Relaxed crystal structures

BaZnBe2(BO3)2F2 (P-3), relaxed in HSE06:
{"group": "P-3", "cell": {"a": 4.592, "c": 7.791}, "sites": [["Ba", "1a", 0, 0, 0], ["Zn", "1b", 0, 0, 0.5], ["Be", "2d", "1/3", "2/3", 0.2774], ["B", "2d", "1/3", "2/3", 0.6704], ["O", "6g", 0.0266, 0.3756, 0.6711], ["F", "2d", "1/3", "2/3", 0.0697]]}

Ba2MgC6O6N6 (R-3), relaxed in HSE06:
{"group": "R-3", "cell": {"a": 6.973, "c": 17.267}, "sites": [["Mg", "3a", 0, 0, 0], ["Ba", "6c", 0, 0, 0.2144], ["O", "18f", 0.2214, 0.2499, 0.0778], ["C", "18f", 0.2741, 0.4547, 0.0772], ["N", "18f", 0.4916, 0.6062, 0.0771]]}

Ba2MgB3C3O9N3 (R3), relaxed in HSE06:
{"group": "R3", "cell": {"a": 7.027, "c": 17.046}, "sites": [["Mg", "3a", 0, 0, 0.0038], ["Ba", "3a", 0, 0, 0.2095], ["Ba", "3a", 0, 0, 0.7852], ["O", "9b", 0.2337, 0.2368, 0.0791], ["B", "9b", 0.2781, 0.4427, 0.0786], ["O", "9b", 0.4966, 0.614, 0.0784], ["O", "9b", 0.7814, 0.7483, 0.9213], ["C", "9b", 0.7274, 0.5449, 0.9223], ["N", "9b", 0.5109, 0.3954, 0.9223]]}

Sr2BC3O5N3 (R3), relaxed in HSE06:
{"group": "R3", "cell": {"a": 11.939, "c": 12.667}, "sites": [["Sr", "9b", 0.336, 0.0242, 0], ["Sr", "9b", 0.9788, 0.6602, 0.4944], ["O", "9b", 0.2354, 0.195, 0.9757], ["C", "9b", 0.1188, 0.0999, 0.9718], ["N", "9b", 0.1028, 0.9803, 0.9715], ["O", "9b", 0.2597, 0.0855, 0.1982], ["B", "9b", 0.1347, 0.0417, 0.2049], ["O", "9b", 0.0892, 0.13, 0.2081], ["O", "9b", 0.8133, 0.7606, 0.4728], ["C", "9b", 0.9041, 0.879, 0.4678], ["N", "9b", 0.0263, 0.901, 0.4665], ["O", "9b", 0.9147, 0.7522, 0.7043], ["C", "9b", 0.9582, 0.8745, 0.7079], ["N", "9b", 0.8704, 0.914, 0.7089]]}

Ca2BC3O5N3 (R3), relaxed in HSE06:
{"group": "R3", "cell": {"a": 11.557, "c": 12.121}, "sites": [["Ca", "9b", 0.3372, 0.0252, 0], ["Ca", "9b", 0.9786, 0.6586, 0.4947], ["O", "9b", 0.2378, 0.2095, 0.9788], ["C", "9b", 0.1198, 0.1075, 0.9741], ["N", "9b", 0.1107, 0.9873, 0.9738], ["O", "9b", 0.2684, 0.0914, 0.2019], ["B", "9b", 0.1391, 0.044, 0.2077], ["O", "9b", 0.0915, 0.1347, 0.2104], ["O", "9b", 0.7965, 0.7588, 0.4762], ["C", "9b", 0.8954, 0.8782, 0.47], ["N", "9b", 0.0178, 0.8918, 0.4685], ["O", "9b", 0.9108, 0.7442, 0.7071], ["C", "9b", 0.9567, 0.8705, 0.7102], ["N", "9b", 0.8661, 0.9112, 0.7108]]}

Sr4Mg2B3C9O15N9 (R3), relaxed in HSE06:
{"group": "R3", "cell": {"a": 6.823, "c": 33.598}, "sites": [["Mg", "3a", 0, 0, 0.0025], ["Mg", "3a", 0, 0, 0.4997], ["Sr", "3a", 0, 0, 0.1032], ["Sr", "3a", 0, 0, 0.8961], ["Sr", "3a", 0, 0, 0.6039], ["Sr", "3a", 0, 0, 0.3949], ["O", "9b", 0.7544, 0.7702, 0.0417], ["B", "9b", 0.7166, 0.5607, 0.0405], ["O", "9b", 0.4941, 0.3814, 0.04], ["O", "9b", 0.2299, 0.2442, 0.9599], ["C", "9b", 0.2777, 0.4516, 0.961], ["N", "9b", 0.4987, 0.6093, 0.9612], ["O", "9b", 0.7708, 0.7559, 0.5406], ["C", "9b", 0.7224, 0.5479, 0.5397], ["N", "9b", 0.5015, 0.3907, 0.5396], ["O", "9b", 0.2275, 0.2438, 0.4589], ["C", "9b", 0.2767, 0.4516, 0.4597], ["N", "9b", 0.4979, 0.6085, 0.4597]]}

Sr2MgC6O6N6 (R-3), relaxed in HSE06:
{"group": "R-3", "cell": {"a": 6.797, "c": 16.91}, "sites": [["Mg", "3a", 0, 0, 0], ["Sr", "6c", 0, 0, 0.2098], ["O", "18f", 0.2305, 0.2433, 0.0813], ["C", "18f", 0.2781, 0.4515, 0.0794], ["N", "18f", 0.4997, 0.6099, 0.0791]]}

Ba4Mg2B3C9O15N9 (R3), relaxed in HSE06:
{"group": "R3", "cell": {"a": 6.999, "c": 34.314}, "sites": [["Mg", "3a", 0, 0, 0.0021], ["Mg", "3a", 0, 0, 0.4987], ["Ba", "3a", 0, 0, 0.1054], ["Ba", "3a", 0, 0, 0.8929], ["Ba", "3a", 0, 0, 0.6052], ["Ba", "3a", 0, 0, 0.3914], ["O", "9b", 0.7653, 0.7642, 0.0394], ["B", "9b", 0.7216, 0.558, 0.0391], ["O", "9b", 0.5024, 0.3856, 0.0389], ["O", "9b", 0.2219, 0.2512, 0.9608], ["C", "9b", 0.2741, 0.4549, 0.9613], ["N", "9b", 0.4911, 0.6061, 0.9615], ["O", "9b", 0.7799, 0.7492, 0.5381], ["C", "9b", 0.7265, 0.5447, 0.5378], ["N", "9b", 0.5096, 0.3945, 0.5378], ["O", "9b", 0.2184, 0.2505, 0.4598], ["C", "9b", 0.2727, 0.4549, 0.4601], ["N", "9b", 0.4898, 0.6048, 0.46]]}

Ba4Mg2B3C9O15N9 (P1), relaxed in HSE06:
{"group": "P1", "cell": {"a": 14, "b": 7.003, "c": 7.002, "alpha": 90.06, "beta": 59.91, "gamma": 119.97}, "sites": [["Mg", "1a", -0.0037, -0.0099, 0.0096], ["Mg", "1a", 0.5001, 0.0067, 0.0029], ["Ba", "1a", 0.7863, 0.7843, 0.6391], ["Ba", "1a", 0.2905, 0.7934, 0.6331], ["Ba", "1a", 0.2155, 0.2088, 0.3574], ["Ba", "1a", 0.7142, 0.2225, 0.355], ["O", "1a", 0.0322, 0.1474, 0.2399], ["O", "1a", 0.3035, 0.9063, 0.2402], ["O", "1a", 0.9238, 0.6877, 0.238], ["B", "1a", 0.0573, 0.3555, 0.239], ["B", "1a", 0.1999, 0.7473, 0.2388], ["B", "1a", 0.0042, 0.641, 0.2372], ["O", "1a", 0.1672, 0.5239, 0.241], ["O", "1a", 0.1164, 0.7998, 0.2359], ["O", "1a", 0.9791, 0.4211, 0.2364], ["O", "1a", 0.5387, 0.184, 0.2321], ["O", "1a", 0.7965, 0.9062, 0.2314], ["O", "1a", 0.4349, 0.7007, 0.2342], ["C", "1a", 0.5631, 0.3874, 0.2303], ["C", "1a", 0.6957, 0.7526, 0.23], ["C", "1a", 0.5127, 0.652, 0.2318], ["N", "1a", 0.6714, 0.5417, 0.2283], ["N", "1a", 0.6182, 0.8138, 0.2314], ["N", "1a", 0.4816, 0.4363, 0.2318], ["O", "1a", 0.9716, 0.828, 0.7612], ["O", "1a", 0.7046, 0.1119, 0.7633], ["O", "1a", 0.0627, 0.2948, 0.7655], ["C", "1a", 0.943, 0.6227, 0.765], ["C", "1a", 0.8066, 0.2603, 0.7643], ["C", "1a", 0.9876, 0.3488, 0.766], ["N", "1a", 0.835, 0.4738, 0.7637], ["N", "1a", 0.882, 0.1931, 0.7624], ["N", "1a", 0.0211, 0.5659, 0.7672], ["O", "1a", 0.4649, 0.8271, 0.7711], ["O", "1a", 0.2031, 0.1081, 0.7677], ["O", "1a", 0.5629, 0.3019, 0.766], ["C", "1a", 0.4385, 0.623, 0.772], ["C", "1a", 0.3032, 0.259, 0.7722], ["C", "1a", 0.4857, 0.3533, 0.7706], ["N", "1a", 0.3295, 0.4712, 0.7734], ["N", "1a", 0.3782, 0.1929, 0.7743], ["N", "1a", 0.5186, 0.5699, 0.7699]]}
